Relaxed structures from a DFT study of interstitial F in amorphous In-Zn oxide (In:Zn = 1:3)

They can include metastable forms and reference structures, such as a clean host or a free molecule. Learned potentials proposed many of the starting structures, and made any amorphous part.

A periodic cell (FIn18O81Zn54, charge -1), relaxed in r2SCAN:
154
Lattice="12.3486 0 0 0 12.3486 0 0 0 12.3486" pbc="T T T"
O 7.344 10.896 0.099
In -0.001 11.583 0.137
O 3.581 5.208 0.235
O 6.094 6.885 0.201
In 5.853 1.874 0.253
In 7.14 8.744 0.328
O 4.607 0.152 0.485
In 11.663 2.267 0.459
O 1.02 7.397 0.486
O 11.451 9.822 0.54
O 7.936 1.392 0.56
O 3.12 2.531 0.656
O 0.931 0.93 0.969
O 8.999 7.931 1.06
Zn 12.307 5.856 1.231
O 0.436 3.97 1.371
Zn 4.597 6.495 1.4
O 8.057 5.02 1.61
O 3.408 8.029 1.594
Zn 4.061 3.95 1.687
Zn 9.973 9.587 1.661
Zn 9.727 3.978 1.8
O 5.702 2.795 2.149
Zn 7.16 11.257 2.083
Zn 9.078 1.056 2.198
Zn 1.504 8.117 2.194
O 9.099 11.403 2.211
Zn 3.99 0.061 2.325
O 10.57 2.264 2.305
In 1.682 2.531 2.42
O 6.631 9.314 2.379
O 2.998 10.766 2.35
In 4.559 9.443 2.547
Zn 8.956 6.6 2.56
Zn 6.67 4.363 2.762
O 5.167 5.734 3.113
O 0.156 6.7 3.099
O 5.776 12.072 3.194
O 10.187 5.138 3.303
O 2.751 0.999 3.439
O 3.191 3.763 3.418
O 0.907 9.373 3.442
O 11.937 12.12 3.374
Zn 6.489 1.57 3.516
Zn 1.4 11.442 3.503
O 10.046 9.233 3.575
O 8.314 1.491 3.923
Zn 8.032 9.118 3.927
Zn 10.353 11.201 3.883
Zn 11.479 1.539 3.952
O 0.503 2.914 4.223
In 12.169 4.918 4.166
O 8.127 7.224 4.222
Zn 6.4 6.395 4.432
In 11.743 8.248 4.437
Zn 3.79 2.246 4.55
O 7.33 4.553 4.608
O 4.248 9.432 4.598
Zn 3.51 5.191 4.689
Zn 5.333 11.109 4.826
Zn 2.35 9.313 4.882
Zn 9.206 4.6 5.003
O 5.637 2.092 5.187
O 6.875 9.953 5.269
O 1.564 5.15 5.429
F 3.572 7.026 5.377
O 1.785 11.155 5.489
O 9.791 11.188 5.741
Zn 8.806 1.475 5.755
O 10.803 1.559 5.799
O 10.917 4.759 5.938
Zn 1.475 3.255 5.98
O 0.949 8.456 5.978
Zn 5.366 8.687 6.001
O 10.432 7.743 6.056
O 2.964 2.074 6.335
In 6.527 3.676 6.319
O 6.336 7.017 6.27
O 4.543 4.534 6.377
Zn 8.313 7.522 6.422
Zn 2.754 0.128 6.492
Zn 1.599 6.743 6.547
Zn 7.987 10.88 6.545
Zn 5.745 0.77 6.583
O 4.601 11.604 6.557
O 8.652 3.267 6.754
Zn 10.272 9.489 6.826
Zn 10.968 12.304 6.935
O 7.665 0.402 7.015
Zn 0.941 10.307 7.021
In 11.049 3.095 7.272
Zn 10.705 6.2 7.385
In 4.934 6.244 7.641
O 8.469 9.276 7.614
Zn 3.906 3.124 7.722
O 4.646 8.69 7.824
O 11.502 10.609 7.771
O 0.841 3.298 7.885
O 8.763 6.301 7.908
O 0.153 6.444 8.063
O 2.874 6.378 8.06
O 1.672 12.3 8.099
O 5.356 1.744 8.194
Zn 5.012 10.538 8.221
O 6.501 4.365 8.302
O 11.13 1.293 8.45
Zn 1.527 5.053 8.679
O 1.571 9.366 8.693
In 8.523 4.277 8.814
O 10.608 4.392 8.891
Zn 0.093 8.104 8.898
Zn 3.074 8.166 8.864
In 7.266 0.77 9.086
In 0.772 1.493 9.216
O 6.622 11.047 9.259
Zn 7.631 6.947 9.404
O 3.671 3.826 9.539
Zn 8.214 9.91 9.462
Zn 4.221 1.052 9.599
O 5.702 6.472 9.616
Zn 11.025 10.622 9.708
O 4.015 11.352 9.719
O 8.627 2.223 9.787
In 1.957 11.083 9.832
Zn 5.48 4.382 10.018
Zn 10.241 0.966 10.12
O 9.261 11.536 10.051
O 11.218 8.74 10.163
O 0.055 11.881 10.358
O 2.555 1.376 10.494
O 1.249 5.175 10.632
O 5.927 0.952 10.708
O 8.442 5.557 10.666
O 8.056 8.397 10.697
In 11.46 4.634 10.768
O 3.108 7.951 10.819
O 0.201 2.75 10.89
Zn 5.008 7.577 11.011
In 5.562 11.254 11.241
In 2.405 3.478 11.27
Zn 9.418 7.131 11.533
Zn 8.414 2.865 11.64
O 6.45 3.663 11.572
Zn 2.291 6.439 11.718
Zn 11.938 8.242 11.868
O 11.107 6.319 11.994
O 5.1 9.379 12.023
O 2.049 10.893 11.956
O 10.587 0.557 12.066
Zn 8.854 12.015 12.095
O 10.117 3.628 12.187
Zn 7.236 5.354 12.213
Zn 2.697 0.562 12.341
Zn 3.075 9.306 12.324

A periodic cell (FIn18O81Zn54, charge -1), relaxed in HSE06:
154
Lattice="12.3486 0 0 0 12.3486 0 0 0 12.3486" pbc="T T T"
Zn 2.686 0.57 0.001
O 7.338 10.893 0.092
In 0.005 11.576 0.112
O 3.591 5.21 0.243
O 6.104 6.894 0.179
In 5.878 1.868 0.258
In 7.133 8.749 0.314
O 4.606 0.174 0.483
In 11.662 2.249 0.458
O 1.021 7.37 0.498
O 7.94 1.375 0.555
O 11.469 9.828 0.555
O 3.072 2.548 0.663
O 0.913 0.907 0.976
O 8.984 7.94 1.059
Zn 12.305 5.844 1.242
O 0.414 3.953 1.378
Zn 4.605 6.509 1.381
O 8.068 5.012 1.602
O 3.421 8.052 1.577
Zn 4.055 3.944 1.688
Zn 9.978 9.585 1.664
Zn 9.741 3.968 1.799
O 5.705 2.793 2.136
Zn 7.147 11.256 2.067
Zn 9.082 1.044 2.199
Zn 1.513 8.11 2.188
O 9.086 11.391 2.223
Zn 4 0.072 2.332
O 10.574 2.247 2.298
In 1.674 2.542 2.419
O 6.605 9.322 2.36
O 3.018 10.778 2.38
Zn 8.942 6.587 2.564
In 4.547 9.441 2.564
Zn 6.668 4.371 2.751
O 5.187 5.74 3.081
O 0.14 6.688 3.12
O 5.784 12.087 3.2
O 10.184 5.12 3.313
O 2.75 1.023 3.424
O 3.182 3.777 3.417
O 0.925 9.355 3.448
O 11.938 12.12 3.436
Zn 6.491 1.581 3.528
Zn 1.402 11.446 3.521
O 10.063 9.233 3.579
O 8.319 1.513 3.918
Zn 8.027 9.123 3.907
Zn 10.348 11.195 3.893
Zn 11.478 1.548 3.964
O 0.5 2.926 4.217
In 12.157 4.915 4.181
O 8.115 7.239 4.216
Zn 6.395 6.395 4.429
In 11.754 8.249 4.433
Zn 3.78 2.26 4.546
O 7.326 4.563 4.602
O 4.262 9.42 4.604
Zn 3.48 5.187 4.702
Zn 5.333 11.101 4.817
Zn 2.357 9.313 4.888
Zn 9.21 4.559 5.005
O 5.635 2.125 5.19
F 3.547 7.024 5.346
O 6.884 9.962 5.264
O 1.546 5.145 5.439
O 1.801 11.149 5.505
Zn 8.807 1.479 5.755
O 10.802 1.575 5.818
O 9.781 11.208 5.753
O 10.926 4.745 5.949
Zn 1.459 3.247 5.984
O 10.442 7.759 6.045
O 0.943 8.456 5.978
Zn 5.396 8.711 6.02
O 2.962 2.083 6.33
In 6.533 3.706 6.308
O 6.321 7.015 6.27
O 4.552 4.551 6.391
Zn 8.309 7.525 6.421
Zn 2.756 0.132 6.508
Zn 1.582 6.74 6.549
Zn 7.981 10.899 6.549
O 4.614 11.616 6.548
Zn 5.729 0.799 6.574
O 8.651 3.285 6.733
Zn 10.253 9.504 6.819
Zn 10.977 12.308 6.939
O 7.645 0.425 7.015
Zn 0.943 10.288 7.019
In 11.054 3.095 7.29
Zn 10.707 6.208 7.356
In 4.916 6.263 7.63
O 8.457 9.284 7.611
Zn 3.912 3.133 7.719
O 4.659 8.709 7.834
O 11.51 10.601 7.761
O 0.833 3.29 7.891
O 8.767 6.293 7.896
O 0.144 6.445 8.066
O 2.869 6.386 8.053
O 1.689 12.325 8.122
O 5.325 1.73 8.204
Zn 5.014 10.566 8.227
O 6.526 4.308 8.306
O 11.14 1.291 8.457
Zn 1.509 5.06 8.687
O 1.586 9.377 8.701
In 8.533 4.281 8.804
O 10.602 4.366 8.915
Zn 0.117 8.104 8.905
Zn 3.084 8.173 8.863
In 7.209 0.819 9.067
In 0.764 1.496 9.23
O 6.629 11.09 9.259
Zn 7.636 6.938 9.4
Zn 8.203 9.924 9.464
Zn 4.199 1.048 9.622
O 3.669 3.811 9.551
O 5.704 6.452 9.579
Zn 11.053 10.598 9.706
O 4.015 11.355 9.732
O 8.614 2.2 9.773
In 1.964 11.093 9.829
Zn 5.487 4.362 10.006
Zn 10.22 0.937 10.104
O 9.302 11.486 10.079
O 11.249 8.723 10.177
O 0.069 11.873 10.353
O 2.536 1.384 10.507
O 1.243 5.16 10.639
O 5.915 0.964 10.716
O 8.44 5.553 10.657
O 8.047 8.394 10.688
In 11.455 4.619 10.785
O 3.122 7.927 10.812
O 0.198 2.748 10.899
Zn 5.027 7.568 10.982
In 5.569 11.272 11.239
In 2.396 3.473 11.268
Zn 9.41 7.124 11.536
Zn 8.421 2.846 11.627
O 6.459 3.652 11.573
Zn 2.297 6.427 11.723
Zn 11.939 8.233 11.893
O 2.055 10.884 11.945
O 11.101 6.304 11.998
O 5.122 9.384 11.965
O 10.597 0.549 12.06
Zn 8.862 11.999 12.082
O 10.12 3.608 12.184
Zn 7.236 5.348 12.21
Zn 3.109 9.305 12.287
